Relaxed structures: R-3m NaLuS2(10-11) on I4/mmm Bi2O2Se(101)

2 cells of NaLuS2(10-11) on 2 of Bi2O2Se(101), with [01-1-1] along [1-1-1]; the film is strained by +0.5% and −3.3% in the plane and +0.8% along its normal. The learned potential PET-MAD placed the film on the substrate, for up to three pairs of terminations. DFT then relaxed up to 6 Å on each side of the interface, with the rest of the substrate held and the rest of the film rigid, and the same atoms of each slab alone.

The interface (24 Bi, 12 Lu, 12 Na, 24 O, 24 S and 12 Se atoms), relaxed in r2SCAN+rVV10:
108
Lattice="1.9422 6.4131 0 -7.769 0 0 0 0 56" pbc="T T F"
Bi -3.9 1.358 6.848
Bi -0.015 1.358 6.848
O -5.828 2.594 7.025
O -1.944 2.594 7.025
Se -3.879 5.837 7.948
Se 0.006 5.837 7.948
O -3.885 2.232 8.828
O -0.001 2.232 8.828
Bi -5.829 3.426 9.037
Bi -1.945 3.426 9.037
Bi -3.886 0.46 10.423
Bi -0.001 0.46 10.423
O -5.827 1.754 10.708
O -1.942 1.754 10.708
Se -3.885 4.706 11.629
Se 0 4.706 11.629
O -3.884 1.205 12.554
O 0 1.205 12.554
Bi -5.827 2.407 12.936
Bi -1.942 2.407 12.936
Bi -5.827 5.828 14.023
Bi -1.942 5.828 14.023
O -5.827 0.617 14.405
O -1.942 0.617 14.405
Se -3.885 3.529 15.331
Se 0 3.529 15.331
O -3.884 0.029 16.256
O 0 0.029 16.256
Bi -5.827 1.231 16.638
Bi -1.942 1.231 16.638
Bi -5.827 4.652 17.725
Bi -1.942 4.652 17.725
O -3.885 5.854 18.107
O 0 5.854 18.107
Se -3.885 2.353 19.033
Se 0 2.353 19.033
O -5.827 5.265 19.958
O -1.942 5.265 19.958
Bi -5.827 0.054 20.34
Bi -1.942 0.054 20.34
Bi -5.827 3.475 21.427
Bi -1.942 3.475 21.427
O -3.885 4.677 21.809
O 0 4.677 21.809
Se -3.885 1.145 22.714
Se 0.003 1.148 22.709
O -5.832 4.121 23.65
O -1.935 4.114 23.657
Bi -0.012 5.37 23.941
Bi -3.873 5.365 23.965
Bi -5.841 2.393 25.206
Bi -1.932 2.362 25.281
O -3.889 3.54 25.471
O 0.005 3.582 25.488
Se -7.739 0.007 26.52
Se -3.904 0.022 26.535
O -5.829 3.122 27.29
O -1.938 3.187 27.28
Bi -3.886 4.293 27.53
Bi -0.027 4.417 27.515
Na -5.89 1.353 28.691
S -3.953 2.796 30.21
S -0.023 2.797 30.211
Lu -5.88 4.143 31.319
Lu -1.979 4.099 31.288
S -3.917 5.837 31.97
S -0.059 5.823 32.009
Na -0.049 1.286 32.65
Na -3.926 1.288 32.652
S -1.992 3.148 33.661
S -5.868 3.153 33.673
Lu -3.928 4.833 34.47
Lu -0.048 4.827 34.473
S -3.93 0.004 35.335
S -0.045 0.004 35.335
Na -5.872 1.873 36.13
Na -1.988 1.873 36.13
S -3.93 3.743 36.925
S -0.045 3.743 36.925
Lu -5.872 5.352 37.793
Lu -1.988 5.352 37.793
S -5.872 0.548 38.66
S -1.988 0.548 38.66
Na -3.93 2.418 39.456
Na -0.045 2.418 39.456
S -5.872 4.287 40.251
S -1.988 4.287 40.251
Lu -3.93 5.896 41.118
Lu -0.045 5.896 41.118
S -3.93 1.093 41.985
S -0.045 1.093 41.985
Na -5.872 2.962 42.781
Na -1.987 2.962 42.781
S -3.93 4.832 43.576
S -0.045 4.832 43.576
Lu -3.927 0.017 44.448
Lu -0.049 0.013 44.436
S -5.882 1.699 45.247
S -1.978 1.704 45.254
Na -3.909 3.571 46.184
Na -0.069 3.556 46.207
S -1.965 5.452 46.918
S -5.894 5.423 46.953
Lu -5.847 0.732 47.624
Lu -2.01 0.815 47.666
S -3.958 2.123 48.686
S -0.017 2.027 48.75
Na -5.902 3.854 49.232

The strained slab of R-3m NaLuS2(10-11) alone (12 Lu, 12 Na and 24 S atoms), relaxed in r2SCAN+rVV10:
48
Lattice="1.9422 6.4131 0 -7.769 0 0 0 0 33.6" pbc="T T F"
Na -5.842 0.983 6.967
S -3.959 2.795 7.532
S -0.022 2.708 7.583
Lu -1.966 4.023 8.608
Lu -5.899 4.099 8.642
S -3.912 5.819 9.301
S -0.07 5.785 9.344
Na -3.908 1.279 10.033
Na -0.072 1.262 10.054
S -5.864 3.142 11.02
S -2 3.133 11.015
Lu -3.929 4.815 11.823
Lu -0.05 4.808 11.816
S -1.99 6.406 12.682
S 1.895 6.406 12.682
Na -5.874 1.862 13.477
Na -1.99 1.862 13.477
S -3.932 3.731 14.273
S -0.047 3.731 14.273
Lu -5.874 5.34 15.14
Lu -1.99 5.34 15.14
S -5.874 0.537 16.007
S -1.99 0.537 16.007
Na -3.932 2.406 16.803
Na -0.047 2.406 16.803
S -5.874 4.276 17.598
S -1.99 4.276 17.598
Lu -3.932 5.885 18.465
Lu -0.047 5.885 18.465
S -3.932 1.081 19.333
S -0.047 1.081 19.333
Na -5.874 2.95 20.128
Na -1.99 2.95 20.128
S -3.932 4.82 20.923
S -0.047 4.82 20.923
Lu -3.929 0.005 21.796
Lu -0.051 0.002 21.784
S -5.884 1.687 22.594
S -1.98 1.692 22.601
Na -3.911 3.559 23.532
Na -0.071 3.544 23.555
S -5.896 5.411 24.3
S -1.967 5.44 24.265
Lu -5.849 0.72 24.971
Lu -2.013 0.803 25.014
S -3.96 2.111 26.033
S -0.02 2.016 26.097
Na -5.904 3.842 26.579
